Relaxed structures from a DFT study of an O vacancy in amorphous In-Ga oxide (In:Ga = 1:2)

They can include metastable forms and reference structures, such as a clean host or a free molecule. Learned potentials proposed many of the starting structures, and made any amorphous part.

A periodic cell (Ga48In24O107, charge +2), relaxed in r2SCAN:
179
Lattice="13.0356 0 0 0 13.0356 0 0 0 13.0356" pbc="T T T"
Ga 7.634 1.343 0.062
O 3.814 2.776 0.109
O 1.343 6.453 0.132
Ga 10.822 0.683 0.172
O 6.554 4.532 0.297
O 9.015 8.161 0.362
O 4.376 10.836 0.431
O 11.298 2.46 0.502
Ga 0.016 3.226 0.522
O 4.055 5.649 0.64
O 6.27 8.771 0.617
Ga 9.981 9.777 0.687
O 3.355 8.424 0.811
Ga 4.836 4.039 0.947
In 2.719 1.095 0.958
O 8.262 2.609 1.221
Ga 8.233 4.434 1.155
In 2.404 10.337 1.246
O 0.481 9.393 1.444
In 5.664 12.171 1.358
In 10.546 6.91 1.628
O 10.844 12.72 1.718
Ga 1.043 5.891 1.827
O 8.815 10.68 1.829
O 1.445 12.527 1.809
O 0.996 4.007 1.862
O 7.708 0.324 1.991
In 4.247 7.12 2.133
O 10.858 8.893 2.177
O 4.331 0.39 2.304
O 9.135 5.554 2.29
O 12.361 6.161 2.405
In 7.276 9.327 2.354
Ga 9.178 12.338 2.56
O 5.033 3.518 2.66
In 12.681 12.897 2.844
O 2.357 1.82 3.001
O 5.862 6.1 3.031
O 2.404 6.38 2.959
Ga 12.471 9.292 2.976
O 6.183 11.065 3.046
O 12.544 1.922 3.128
Ga 7.917 1.962 3.077
O 3.025 10.623 3.234
O 5.242 8.552 3.38
Ga 1.052 3.054 3.476
O 7.672 3.795 3.473
In 2.677 12.637 3.575
O 9.651 1.626 3.723
O 12.453 11.007 3.738
Ga 4.651 10.188 3.849
In 4.352 2.037 3.929
Ga 6.007 4.512 4.004
O 7.903 8.213 3.956
Ga 8.907 5.188 4.127
Ga 11.224 2.636 4.294
O 6.588 1.195 4.367
Ga 6.242 7.312 4.446
O 12.947 8.171 4.376
O 8.993 12.209 4.415
In 12.242 6.144 4.477
O 10.208 6.634 4.49
Ga 2.707 5.69 4.636
O 2.322 3.853 4.749
O 12.681 3.974 4.652
In 6.69 12.21 4.874
O 0.962 12.864 4.875
O 10.098 4.042 5.027
O 7.336 5.783 5.133
Ga 9.347 8.13 5.146
O 3.602 0.519 5.22
O 4.272 6.302 5.227
O 5.276 3.404 5.329
Ga 0.28 11.207 5.367
Ga 9.482 0.729 5.466
O 10.469 9.568 5.49
O 5.008 10.926 5.454
O 1.119 6.18 5.62
O 11.246 1.34 5.726
O 1.538 9.946 5.756
O 7.541 10.536 5.819
Ga 1.05 8.111 5.94
Ga 9.31 10.866 6.141
O 5.954 8.047 6.227
Ga 2.042 0.675 6.321
O 8.504 2.094 6.365
In 0.985 4.049 6.378
In 6.428 2.159 6.493
Ga 9.569 3.542 6.737
O 2.87 8.155 6.715
O 0.78 1.973 6.801
O 8.659 7.679 6.823
Ga 6.065 9.853 6.756
O 12.335 11.242 6.915
O 9.389 12.538 6.927
Ga 7.299 6.338 6.957
Ga 4.414 7.143 6.965
O 6.299 0.077 7.1
Ga 2.751 10.003 7.217
Ga 12.07 1.633 7.349
O 12.682 8.163 7.284
Ga 11.481 9.605 7.325
O 2.191 12.058 7.315
O 8.483 4.824 7.489
O 5.581 5.709 7.485
O 3.356 1.475 7.559
O 11.111 3.241 7.73
In 4.293 12.646 7.728
O 4.513 10.486 7.818
O 9.759 9.994 7.928
O 0.555 4.639 8.241
O 7.075 9.951 8.398
O 6.101 2.948 8.5
O 3.235 4.316 8.523
Ga 8.505 8.671 8.485
In 8 12.523 8.451
In 0.502 11.513 8.671
Ga 5.075 4.51 8.775
O 4.724 7.972 8.823
O 12.159 0.645 8.9
O 7.486 6.963 8.914
O 1.895 9.71 8.887
Ga 2.937 2.497 8.956
O 8.591 1.438 9.197
Ga 8.608 5.453 9.19
O 2.132 7.086 9.309
In 0.3 8.129 9.344
O 12.127 9.968 9.284
In 11.823 4.445 9.37
Ga 1.795 5.294 9.513
O 10.252 5.786 9.83
In 5.515 10.573 9.78
O 4.267 12.386 9.823
Ga 7.336 2.56 9.858
Ga 3.224 8.472 9.866
In 10.402 0.94 10.136
O 1.461 2.665 10.077
Ga 5.922 7.287 10.107
O 9.495 12.037 10.094
O 12.992 5.995 10.229
O 9.359 8.505 10.198
O 6.848 12.225 10.178
O 1.419 12.458 10.213
O 4.046 2.405 10.437
O 7.928 4.228 10.378
O 5.465 5.421 10.377
In 10.444 10.238 10.517
O 11.017 2.942 10.644
In 0.412 1.079 10.856
O 3.731 10.028 10.937
O 6.182 9 11.026
In 5.085 0.71 11.208
O 2.497 4.892 11.241
Ga 2.729 11.642 11.269
O 4.027 7.56 11.428
O 0.332 8.298 11.442
O 6.711 2.086 11.542
Ga 8.12 12.056 11.544
Ga 2.728 3.088 11.63
Ga 6.814 5.064 11.619
O 7.454 6.819 11.584
In 9.645 6.863 11.572
O 11.759 0.272 11.692
Ga 12.909 6.47 12.024
O 8.565 10.385 12.145
O 3.359 0.088 12.26
O 9.146 0.541 12.325
Ga 10.729 3.773 12.268
Ga 3.018 6.332 12.336
Ga 7.544 8.728 12.295
O 1.494 10.802 12.437
O 12.398 4.582 12.501
O 11.309 10.213 12.484
Ga 4.604 9.139 12.602
O 1.224 2.108 12.681
O 9.34 4.867 12.688
O 11.319 7.056 12.73
Ga 0.058 9.646 12.652
O 6.577 12.833 12.672

A periodic cell (Ga48In24O107, charge +2), relaxed in HSE06:
179
Lattice="13.0356 0 0 0 13.0356 0 0 0 13.0356" pbc="T T T"
Ga 7.639 1.307 0.093
O 3.809 2.785 0.116
O 1.328 6.447 0.14
Ga 10.832 0.688 0.177
O 6.545 4.565 0.28
O 9.011 8.172 0.36
O 4.32 10.832 0.411
O 11.303 2.465 0.497
Ga 0.021 3.219 0.5
O 6.276 8.838 0.575
O 4.036 5.65 0.671
Ga 9.987 9.77 0.68
Ga 4.839 4.045 0.949
O 3.363 8.432 0.893
In 2.719 1.102 0.959
Ga 8.236 4.442 1.116
O 8.212 2.626 1.226
In 2.385 10.32 1.278
In 5.614 12.147 1.322
O 0.465 9.403 1.456
In 10.528 6.908 1.619
O 10.856 12.738 1.728
Ga 1.012 5.875 1.829
O 8.83 10.689 1.813
O 1.441 12.546 1.821
O 0.954 3.997 1.868
O 7.727 0.34 1.978
In 4.196 7.093 2.196
O 10.859 8.881 2.169
O 4.329 0.385 2.289
O 9.119 5.551 2.278
In 7.286 9.346 2.315
O 12.337 6.169 2.404
Ga 9.182 12.345 2.55
O 5.046 3.512 2.657
In 12.685 12.889 2.851
O 2.376 1.838 2.985
O 2.359 6.349 2.982
Ga 12.457 9.293 2.987
O 6.185 11.069 3.002
Ga 7.918 1.971 3.079
O 5.83 6.1 3.064
O 12.55 1.898 3.172
O 3.043 10.652 3.234
O 5.252 8.553 3.36
Ga 1.044 3.039 3.477
O 7.665 3.79 3.511
In 2.676 12.655 3.573
O 9.647 1.637 3.731
O 12.462 11.009 3.748
Ga 4.667 10.188 3.828
In 4.376 2.021 3.911
O 7.921 8.243 3.919
Ga 6 4.508 4.013
Ga 8.905 5.178 4.117
Ga 11.217 2.633 4.306
O 6.593 1.177 4.362
Ga 6.291 7.34 4.418
O 12.938 8.171 4.382
O 8.981 12.225 4.4
In 12.225 6.153 4.465
O 10.199 6.629 4.49
O 12.646 3.986 4.646
Ga 2.646 5.667 4.665
O 2.259 3.841 4.773
In 6.704 12.199 4.843
O 0.978 12.855 4.879
O 10.083 4.037 5.026
O 7.349 5.806 5.119
Ga 9.354 8.136 5.13
O 3.592 0.543 5.205
O 4.211 6.255 5.247
O 5.282 3.38 5.322
O 5.038 10.931 5.424
Ga 0.294 11.208 5.375
Ga 9.467 0.732 5.462
O 10.461 9.576 5.499
O 1.062 6.174 5.637
O 11.222 1.351 5.747
O 1.536 9.939 5.769
O 7.543 10.551 5.819
Ga 1.031 8.109 5.953
O 5.929 8.054 6.18
Ga 9.302 10.859 6.168
Ga 2.049 0.678 6.325
O 8.495 2.091 6.38
In 0.907 4.038 6.377
In 6.423 2.155 6.497
Ga 9.572 3.536 6.732
O 2.854 8.142 6.714
Ga 6.067 9.848 6.736
O 0.767 1.962 6.786
O 8.648 7.695 6.8
Ga 7.323 6.33 6.941
Ga 4.407 7.135 6.928
O 12.362 11.241 6.932
O 9.365 12.54 6.921
O 6.29 0.102 7.127
Ga 2.762 9.982 7.217
O 12.679 8.174 7.305
Ga 11.491 9.619 7.339
O 2.204 12.06 7.319
Ga 12.068 1.633 7.357
O 8.498 4.828 7.485
O 5.605 5.733 7.481
O 3.353 1.463 7.574
O 11.124 3.26 7.718
O 4.517 10.494 7.796
In 4.295 12.647 7.752
O 9.766 10 7.925
O 0.575 4.596 8.265
O 7.051 9.882 8.377
O 6.114 2.972 8.505
Ga 8.519 8.673 8.472
In 8.008 12.6 8.454
O 3.265 4.325 8.556
In 0.546 11.476 8.676
Ga 5.099 4.54 8.773
O 4.7 7.958 8.808
O 12.16 0.674 8.917
O 7.523 6.955 8.898
O 1.903 9.698 8.884
Ga 2.974 2.507 8.963
O 8.605 1.465 9.23
Ga 8.616 5.433 9.19
O 2.12 7.089 9.33
O 12.135 9.973 9.29
In 11.828 4.448 9.369
In 0.3 8.13 9.355
Ga 1.807 5.296 9.516
O 10.252 5.771 9.83
In 5.533 10.562 9.764
O 4.314 12.388 9.829
Ga 7.325 2.568 9.882
Ga 3.232 8.46 9.883
Ga 5.97 7.314 10.019
In 10.422 0.955 10.147
O 1.501 2.624 10.089
O 9.526 12.058 10.098
O 12.987 5.997 10.224
O 9.4 8.509 10.17
O 6.888 12.184 10.155
O 1.425 12.414 10.237
O 4.072 2.403 10.45
O 7.897 4.243 10.384
O 5.476 5.485 10.366
In 10.451 10.25 10.512
O 11.002 2.962 10.635
In 0.441 1.05 10.846
O 3.755 10.034 10.923
O 6.196 8.964 10.973
In 5.087 0.706 11.218
O 2.493 4.882 11.249
Ga 2.742 11.62 11.31
O 0.299 8.295 11.447
O 6.722 2.039 11.55
In 9.663 6.878 11.548
O 3.955 7.592 11.48
Ga 8.14 12.053 11.532
Ga 2.738 3.076 11.627
Ga 6.81 5.122 11.615
O 7.512 6.835 11.577
O 11.775 0.309 11.697
Ga 12.903 6.466 12.02
O 8.577 10.377 12.114
O 3.368 0.09 12.267
O 9.153 0.526 12.347
Ga 10.739 3.776 12.262
Ga 7.547 8.736 12.263
Ga 3.003 6.311 12.356
O 12.407 4.574 12.486
O 11.309 10.212 12.479
O 1.505 10.773 12.46
Ga 4.569 9.12 12.63
O 1.232 2.099 12.679
O 9.35 4.862 12.678
O 11.306 7.029 12.731
Ga 0.054 9.641 12.661
O 6.578 12.802 12.673

A periodic cell (Ga48In24O107, charge +2), relaxed in r2SCAN:
179
Lattice="13.0356 0 0 0 13.0356 0 0 0 13.0356" pbc="T T T"
Ga 10.799 0.643 0.117
O 3.761 2.807 0.125
O 1.141 6.467 0.125
O 0.86 1.707 0.207
O 4.353 10.958 0.32
O 6.415 4.612 0.368
O 11.006 2.437 0.513
O 6.265 8.783 0.593
Ga 12.814 3.082 0.716
O 8.858 8.3 0.694
Ga 10.039 9.849 0.731
O 3.863 5.685 0.947
In 2.742 1.091 1.033
Ga 4.753 4.083 1.029
O 3.39 8.503 1.024
Ga 8.032 4.283 1.243
In 10.358 6.845 1.239
O 8.02 2.451 1.263
In 2.387 10.387 1.296
In 5.693 12.26 1.293
O 0.549 9.242 1.42
O 10.951 12.679 1.66
Ga 0.802 5.857 1.818
O 0.918 4 1.855
O 8.959 10.772 1.896
O 1.613 12.382 1.859
O 10.936 8.75 2.026
O 9.025 5.512 2.134
O 12.057 6.05 2.235
In 7.481 9.277 2.209
O 7.532 0.076 2.313
O 4.327 0.371 2.337
In 3.91 7.126 2.458
Ga 9.299 12.466 2.58
O 4.875 3.606 2.779
O 6.145 10.85 2.818
In 12.817 12.777 2.794
O 12.49 1.837 2.892
Ga 12.484 9.12 2.913
O 2.256 1.761 3.048
Ga 7.706 1.888 3.083
O 1.991 6.458 3.088
O 3.061 10.493 3.308
Ga 0.96 3.015 3.443
O 7.475 3.777 3.368
O 9.516 1.509 3.519
O 5.336 8.321 3.466
O 12.644 10.82 3.657
In 2.883 12.553 3.655
Ga 4.73 10.03 3.773
Ga 11.11 2.511 3.983
Ga 8.725 5.198 3.964
O 7.95 8.53 4.08
In 3.917 2.378 4.203
Ga 5.824 4.547 4.169
O 4.413 5.93 4.264
In 11.83 5.926 4.316
O 12.709 7.922 4.34
O 12.604 3.878 4.42
O 9.901 6.646 4.405
In 6.821 12.116 4.431
O 9.157 12.173 4.426
O 6.734 1.131 4.586
Ga 2.642 5.601 4.633
O 7.077 5.88 4.644
O 10.046 3.987 4.651
O 2.226 3.793 4.779
Ga 6.482 7.593 4.75
O 1.022 12.726 4.768
Ga 9.488 8.284 5.071
O 3.564 0.624 5.323
Ga 0.446 11.032 5.305
O 5.071 11.008 5.272
Ga 9.348 0.777 5.416
O 10.545 9.731 5.41
O 11.152 1.306 5.477
O 5.242 3.378 5.494
O 1.537 9.605 5.83
O 7.555 10.708 5.808
O 1.358 6.146 5.852
Ga 0.726 7.902 5.876
Ga 9.35 11.029 6.076
Ga 1.922 0.697 6.274
O 8.532 2.227 6.3
In 0.475 4.219 6.33
O 11.732 5.563 6.414
O 6.099 8.235 6.415
O 0.64 2.015 6.481
In 6.453 2.063 6.542
Ga 9.739 3.574 6.471
O 3.34 7.938 6.663
Ga 6.051 10.112 6.71
O 12.398 11.219 6.77
O 9.292 7.787 6.905
O 9.305 12.685 6.938
Ga 12.014 1.48 7.084
O 8.855 5.077 7.055
Ga 2.859 9.633 7.218
O 2.097 12.066 7.195
Ga 10.321 6.321 7.292
O 12.537 8.159 7.321
Ga 11.429 9.698 7.28
Ga 4.824 7.234 7.417
O 6.135 0.207 7.497
O 11.158 3.095 7.588
O 3.012 1.498 7.721
O 5.609 5.579 7.729
O 9.733 10.196 7.845
O 4.489 10.518 7.761
In 4.104 12.69 7.775
Ga 7.433 5.456 8.191
O 6.528 3.254 8.391
O 0.793 4.014 8.393
Ga 8.508 8.816 8.398
O 7.121 10.215 8.379
In 0.466 11.646 8.54
In 7.938 12.479 8.496
O 12.208 0.499 8.608
Ga 2.24 2.749 8.719
O 3.231 4.356 8.738
O 7.532 7.202 8.901
O 1.986 9.635 8.875
Ga 5.032 4.216 9.148
O 10.707 6.04 9.062
O 4.84 8.008 9.113
O 8.739 1.357 9.209
O 12.165 10.057 9.21
In 11.853 4.282 9.266
In 0.323 8.251 9.306
O 2.099 7.116 9.37
Ga 7.882 2.863 9.645
Ga 1.856 5.34 9.671
O 8.236 4.71 9.829
In 5.555 10.54 9.811
In 10.633 0.893 9.945
O 4.237 12.311 9.858
Ga 3.251 8.418 10.027
O 9.438 8.588 10.036
O 9.622 12.002 10.086
O 1.381 12.287 10.216
O 4.498 2.649 10.34
O 0.074 5.667 10.252
Ga 6.15 7.237 10.271
O 6.871 12.243 10.403
O 1.707 2.469 10.491
O 10.794 3.008 10.544
O 5.688 5.359 10.514
In 9.448 6.576 10.633
In 10.579 10.197 10.56
O 6.308 8.998 11.049
O 3.804 9.991 10.962
In 4.975 0.757 11.085
Ga 2.764 11.541 11.239
In 0.817 0.79 11.403
O 7.183 2.76 11.366
O 2.663 4.977 11.356
O 0.06 8.171 11.388
Ga 3.134 3.216 11.48
Ga 8.345 11.991 11.479
O 11.79 0.347 11.631
Ga 7.152 4.79 11.627
O 7.584 6.791 11.634
O 3.932 7.593 11.644
Ga 12.705 6.307 11.949
O 3.055 0.23 12.105
Ga 10.576 3.732 12.241
O 10.873 6.69 12.225
O 8.678 10.338 12.183
Ga 7.623 8.645 12.33
O 9.029 0.431 12.443
O 1.526 10.664 12.405
O 11.387 10.197 12.517
O 8.955 4.523 12.557
O 12.249 4.47 12.619
Ga 2.925 6.387 12.563
O 6.169 0.492 12.748
Ga 4.623 9.141 12.736
Ga 0.1 9.513 12.659
Ga 7.606 1.624 12.761

A periodic cell (Ga48In24O107, charge +2), relaxed in HSE06:
179
Lattice="13.0356 0 0 0 13.0356 0 0 0 13.0356" pbc="T T T"
Ga 10.809 0.637 0.117
O 3.748 2.816 0.125
O 1.125 6.46 0.124
O 0.88 1.742 0.17
O 6.416 4.606 0.365
O 4.317 10.972 0.351
O 11.03 2.43 0.497
O 6.258 8.822 0.564
Ga 12.822 3.105 0.657
O 8.839 8.298 0.701
Ga 10.033 9.845 0.712
O 3.864 5.692 0.949
In 2.728 1.106 1.028
Ga 4.752 4.087 1.023
O 3.392 8.542 1.109
O 8.012 2.431 1.242
Ga 8.028 4.261 1.236
In 10.338 6.847 1.234
In 2.362 10.408 1.325
In 5.67 12.267 1.291
O 0.539 9.258 1.423
O 10.956 12.681 1.661
Ga 0.772 5.859 1.816
O 0.856 4.001 1.86
O 8.957 10.776 1.876
O 1.59 12.405 1.858
O 10.935 8.751 2.002
O 9.026 5.493 2.12
O 12.037 6.077 2.234
In 7.485 9.286 2.185
O 7.517 0.067 2.324
O 4.31 0.383 2.308
In 3.886 7.109 2.475
Ga 9.307 12.459 2.582
O 4.862 3.595 2.769
O 6.139 10.839 2.793
In 12.807 12.758 2.818
Ga 12.47 9.12 2.911
O 2.235 1.792 3.023
O 12.476 1.793 2.97
Ga 7.733 1.872 3.063
O 1.97 6.441 3.083
O 7.47 3.751 3.344
O 3.062 10.551 3.324
Ga 0.903 3.006 3.439
O 9.524 1.504 3.496
O 5.287 8.314 3.491
In 2.877 12.6 3.639
O 12.669 10.808 3.669
Ga 4.72 10.039 3.762
Ga 8.717 5.196 3.947
Ga 11.082 2.493 4.015
O 7.939 8.498 4.035
Ga 5.822 4.523 4.145
In 3.831 2.452 4.213
O 4.384 5.89 4.254
In 11.802 5.941 4.302
O 12.709 7.921 4.335
O 12.57 3.895 4.423
O 9.88 6.651 4.394
In 6.873 12.047 4.411
O 9.188 12.161 4.415
Ga 2.612 5.606 4.637
O 7.055 5.869 4.596
O 7.022 1.04 4.709
O 10.013 3.982 4.654
Ga 6.472 7.587 4.73
O 2.181 3.802 4.773
O 1.037 12.715 4.77
Ga 9.466 8.292 5.062
O 3.54 0.675 5.292
Ga 0.489 11.019 5.31
O 5.12 11.004 5.254
Ga 9.197 0.815 5.406
O 5.278 3.312 5.446
O 10.543 9.724 5.402
O 11.038 1.339 5.526
O 7.59 10.624 5.766
O 1.347 6.148 5.862
Ga 0.702 7.896 5.882
O 1.557 9.583 5.86
Ga 9.359 11.041 6.063
Ga 1.918 0.713 6.271
In 0.425 4.232 6.331
O 8.522 2.277 6.411
O 11.732 5.614 6.391
O 6.104 8.217 6.402
O 0.613 2.012 6.457
Ga 9.745 3.596 6.479
In 6.451 2.048 6.573
O 3.364 7.896 6.688
Ga 6.07 10.099 6.695
O 12.421 11.216 6.756
O 9.312 7.809 6.901
O 9.193 12.689 6.91
O 8.869 5.108 7.05
Ga 11.986 1.502 7.07
Ga 2.89 9.58 7.24
O 2.085 12.103 7.214
Ga 10.327 6.339 7.299
O 12.553 8.182 7.343
Ga 11.441 9.708 7.259
Ga 4.856 7.215 7.429
O 6.094 0.216 7.533
O 11.2 3.155 7.569
O 3.004 1.506 7.72
O 5.646 5.566 7.747
O 4.5 10.515 7.747
O 9.762 10.223 7.829
In 4.08 12.686 7.817
Ga 7.465 5.464 8.199
O 6.49 3.212 8.417
O 0.807 4.025 8.377
Ga 8.537 8.844 8.383
O 7.129 10.211 8.353
In 0.439 11.71 8.528
In 7.913 12.501 8.506
O 12.177 0.514 8.59
Ga 2.247 2.768 8.712
O 3.246 4.361 8.766
O 7.577 7.206 8.893
O 2.054 9.618 8.905
O 10.706 6.021 9.063
O 4.849 7.966 9.132
Ga 5.046 4.219 9.173
O 12.203 10.096 9.206
O 8.738 1.339 9.258
In 11.865 4.28 9.277
In 0.366 8.314 9.31
O 2.091 7.125 9.417
Ga 7.862 2.848 9.643
Ga 1.855 5.348 9.672
O 8.236 4.688 9.814
In 5.584 10.531 9.81
O 4.257 12.308 9.879
In 10.637 0.887 9.961
O 9.495 8.603 9.996
Ga 3.28 8.412 10.051
O 9.663 11.994 10.098
Ga 6.207 7.234 10.249
O 1.376 12.269 10.222
O 0.079 5.633 10.266
O 4.497 2.647 10.371
O 6.907 12.195 10.395
O 1.714 2.458 10.476
O 10.816 2.997 10.538
O 5.714 5.37 10.523
In 10.621 10.201 10.55
In 9.473 6.611 10.618
O 6.376 8.979 10.988
O 3.857 9.999 10.977
In 4.934 0.762 11.112
Ga 2.768 11.52 11.244
In 0.833 0.784 11.395
O 7.191 2.758 11.37
O 2.66 4.974 11.358
O 0.037 8.177 11.376
Ga 3.12 3.216 11.48
Ga 8.378 11.968 11.47
O 11.808 0.36 11.634
Ga 7.176 4.787 11.627
O 7.628 6.787 11.624
O 3.878 7.631 11.703
Ga 12.693 6.318 11.934
O 3.038 0.222 12.108
Ga 10.568 3.718 12.229
O 10.863 6.699 12.228
O 8.697 10.319 12.18
Ga 7.62 8.647 12.321
O 9.037 0.412 12.445
O 1.547 10.632 12.408
O 11.394 10.195 12.509
O 8.954 4.499 12.557
O 12.223 4.486 12.602
Ga 2.907 6.367 12.567
O 6.17 0.464 12.727
Ga 7.606 1.601 12.742
Ga 0.103 9.508 12.66
Ga 4.578 9.156 12.792

A periodic cell (Ga48In24O107, charge +2), relaxed in r2SCAN:
179
Lattice="13.0356 0 0 0 13.0356 0 0 0 13.0356" pbc="T T T"
Ga 10.921 0.414 0.105
O 1.111 6.418 0.112
O 3.783 2.835 0.17
O 6.426 4.538 0.287
O 6.123 8.897 0.37
O 11.451 2.132 0.485
Ga 0.038 3.06 0.599
O 3.993 5.827 0.559
O 8.72 8.31 0.698
Ga 9.922 9.799 0.713
In 2.8 1.077 0.952
Ga 4.706 4.17 1.004
O 3.466 8.786 0.966
In 2.116 10.38 1.326
Ga 7.851 4.046 1.413
In 10.264 6.851 1.426
O 0.386 9.235 1.382
O 7.23 2.136 1.462
In 6.095 12.796 1.573
O 10.967 12.558 1.705
O 1.026 3.981 1.844
Ga 0.911 5.865 1.844
O 8.833 10.797 1.817
O 1.485 12.481 1.757
O 9.057 5.294 2.066
O 10.827 8.795 2.088
In 7.264 9.367 2.105
In 4.195 7.173 2.158
O 4.363 0.459 2.346
O 12.202 6.2 2.288
O 6.002 11.025 2.695
O 4.684 3.86 2.805
Ga 9.438 12.248 2.76
O 5.973 6.223 2.944
O 2.352 6.366 2.911
In 12.736 12.826 2.88
O 7.741 13.004 2.883
O 2.3 1.77 2.968
O 12.534 1.846 3.032
Ga 12.407 9.15 2.954
O 2.934 10.657 3.222
Ga 7.749 1.898 3.317
O 7.483 3.818 3.389
O 5.187 8.559 3.378
Ga 1.014 3.02 3.458
In 2.732 12.686 3.582
O 9.584 1.603 3.655
Ga 4.614 10.222 3.661
O 12.609 10.871 3.67
O 7.878 8.457 3.892
Ga 8.817 5.179 3.957
In 4.093 2.329 4.116
Ga 11.183 2.619 4.125
Ga 5.811 4.747 4.13
O 10.012 6.687 4.104
O 12.646 3.936 4.428
In 12.037 6.102 4.396
Ga 6.366 7.442 4.372
O 12.907 8.065 4.362
O 6.358 1.299 4.51
O 9.801 12.127 4.543
Ga 2.712 5.594 4.572
O 2.282 3.776 4.746
In 6.593 12.282 4.692
O 10.019 4.008 4.802
O 0.954 12.811 4.835
Ga 9.404 8.217 4.901
O 7.35 5.858 5.122
O 4.366 6.142 5.089
O 3.539 0.61 5.237
O 5.017 10.99 5.273
Ga 0.331 11.133 5.345
O 5.268 3.517 5.446
O 10.534 9.559 5.419
Ga 9.568 0.721 5.499
O 1.242 6.138 5.578
O 11.259 1.446 5.663
O 7.598 10.739 5.66
O 1.531 9.839 5.806
Ga 1.02 7.993 5.928
Ga 9.415 10.963 6.046
O 6.003 8.143 6.147
O 8.479 2.125 6.247
Ga 1.985 0.713 6.328
In 0.603 4.218 6.309
O 11.705 5.592 6.392
In 6.396 2.174 6.55
Ga 9.65 3.501 6.576
O 2.933 8.058 6.632
Ga 6.107 9.977 6.594
O 0.745 2.038 6.675
O 9.045 7.562 6.706
Ga 4.511 7.104 6.802
O 12.387 11.221 6.907
Ga 7.463 6.2 7.031
O 9.349 12.602 6.98
O 6.239 0.125 7.186
Ga 2.832 9.883 7.168
Ga 12.112 1.587 7.298
Ga 10.312 6.269 7.273
O 12.648 8.143 7.286
Ga 11.503 9.614 7.284
O 2.157 12.065 7.28
O 8.891 4.981 7.366
O 5.679 5.731 7.454
O 3.335 1.489 7.564
O 11.05 3.087 7.743
O 4.563 10.477 7.696
In 4.237 12.645 7.71
O 9.77 10.041 7.808
O 0.586 4.387 8.308
O 7.099 10.132 8.265
Ga 8.484 8.83 8.429
O 6.294 3.128 8.492
In 7.927 12.565 8.466
O 3.316 4.313 8.61
O 7.556 7.181 8.701
O 4.586 7.818 8.736
In 0.598 11.361 8.683
Ga 5.135 4.558 8.772
O 12.217 0.616 8.858
O 2.129 9.717 8.921
Ga 2.979 2.496 8.974
O 10.825 6.284 9.064
O 8.648 1.491 9.164
O 1.779 6.954 9.174
In 11.794 4.294 9.315
O 12.138 9.876 9.283
In 12.845 7.703 9.384
Ga 1.745 5.139 9.54
Ga 3.01 8.209 9.631
In 5.503 10.549 9.748
Ga 7.644 2.882 9.777
Ga 6.032 7.266 9.777
O 4.232 12.363 9.778
In 10.433 0.885 10.036
O 1.503 2.608 10.105
O 9.342 8.569 10.09
O 9.446 12.019 10.092
O 6.81 12.22 10.242
O 1.44 12.38 10.248
O 5.572 5.511 10.347
O 12.972 5.632 10.431
O 4.054 2.291 10.483
O 8.256 4.5 10.479
In 10.462 10.251 10.537
In 9.389 6.508 10.612
O 11.005 2.895 10.684
In 0.409 1.025 10.803
O 6.207 8.815 10.792
In 5.218 0.647 11.141
O 2.524 4.813 11.239
O 6.788 2.195 11.3
O 4.089 10.315 11.324
Ga 2.782 11.642 11.288
O 3.495 7.692 11.392
O 12.83 8.074 11.47
O 11.775 0.088 11.556
Ga 2.746 3.011 11.649
Ga 6.891 5.089 11.626
Ga 8.112 12.058 11.607
O 7.614 6.806 11.663
Ga 12.529 6.238 12.124
O 8.541 10.333 12.104
Ga 7.549 8.642 12.193
Ga 2.764 6.276 12.315
O 9.194 0.493 12.381
Ga 10.645 3.468 12.42
O 10.65 6.473 12.356
O 1.5 10.592 12.358
O 3.568 12.949 12.406
Ga 4.496 8.944 12.464
O 11.263 10.217 12.511
Ga 13.015 9.514 12.592
O 1.266 2.017 12.668
O 6.696 12.975 12.696
Ga 7.831 1.749 12.769
O 12.174 4.445 12.807
O 8.921 3.367 12.978
